Relaxed point defects in Tm3Al5O12 (Ia-3d)

Each is one defect in a periodic cell, named by the atoms that it adds and removes. Nearby atoms may have rearranged, and its site needn't be the most stable one. Unless it was free, the lattice is the bulk crystal's, which may come from another functional.

One interstitial H atom (Al20HO48Tm12, charge +1), loosely relaxed in r2SCAN:
81
Lattice="5.947 5.947 -5.947 5.947 5.947 5.947 5.947 -5.947 -5.947" pbc="T T T"
H 10.582 1.376 -10.391
O 11.333 0.674 -10.129
Al 8.938 2.959 -8.904
Al 10.348 -0.082 -8.809
O 13.1 2.325 -8.586
O 9.269 1.181 -8.268
Al 11.9 2.953 -7.445
O 8.312 3.337 -7.146
O 7.725 -0.357 -6.57
O 6.541 -4.158 -6.253
O 11.283 1.763 -6.31
O 12.508 4.156 -6.312
Al 8.934 -1.48 -5.96
Tm 14.858 4.445 -5.952
Tm 8.916 1.493 -5.934
Al 8.897 4.47 -5.933
Al 11.885 5.93 -5.949
O 6.569 1.789 -5.603
O 10.129 -0.352 -5.344
O 7.68 5.61 -5.3
O 13.665 6.282 -5.342
O 14.244 2.61 -4.756
O 8.33 -2.603 -4.748
O 9.533 3.335 -4.749
Tm 6.1 -2.781 -4.465
Al 5.946 2.978 -4.464
Tm 11.896 2.968 -4.461
O 6.321 -0.584 -4.178
O 12.26 0.609 -4.178
O 11.541 5.314 -4.172
O 8.575 1.2 -3.591
O 15.196 4.725 -3.577
O 9.28 7.139 -3.604
O 4.752 2.349 -3.331
O 7.144 3.598 -3.331
O 13.119 8.295 -3.342
Tm 4.463 0.012 -2.97
Al 7.448 0.014 -2.961
Tm 10.408 -0.01 -3.002
Al 8.924 2.976 -2.982
Tm 7.468 5.932 -2.956
Al 10.415 5.947 -2.981
Tm 13.359 5.939 -2.982
Al 8.947 8.911 -2.965
O 4.781 -2.358 -2.655
O 10.692 2.35 -2.619
O 13.084 3.572 -2.612
O 8.563 -1.207 -2.36
O 2.62 1.176 -2.357
O 9.269 4.762 -2.355
O 6.3 0.616 -1.774
O 5.63 5.31 -1.784
O 11.542 6.581 -1.789
Tm 5.957 2.958 -1.488
Al 11.881 2.966 -1.48
Tm 11.912 8.918 -1.496
O 8.3 2.634 -1.195
O 3.6 3.324 -1.202
O 9.549 8.562 -1.196
O 10.116 0.337 -0.653
O 4.151 -0.352 -0.612
O 7.744 6.284 -0.624
O 11.271 4.192 -0.361
Al 8.89 1.453 -0.06
Tm 2.984 1.489 0.001
Tm 8.93 4.459 -0.001
Al 5.966 5.942 0.008
Al 11.895 5.977 -0.022
Al 8.929 7.429 -0.001
O 5.328 1.769 0.353
O 6.578 4.161 0.352
O 11.278 10.133 0.353
O 10.126 6.301 0.622
O 9.633 2.474 1.201
Al 5.959 2.964 1.484
O 8.594 4.716 2.319
O 4.765 3.585 2.621
Al 7.454 5.921 2.944
Al 8.906 8.898 2.972
O 6.317 5.321 4.145
Al 5.95 5.929 5.87
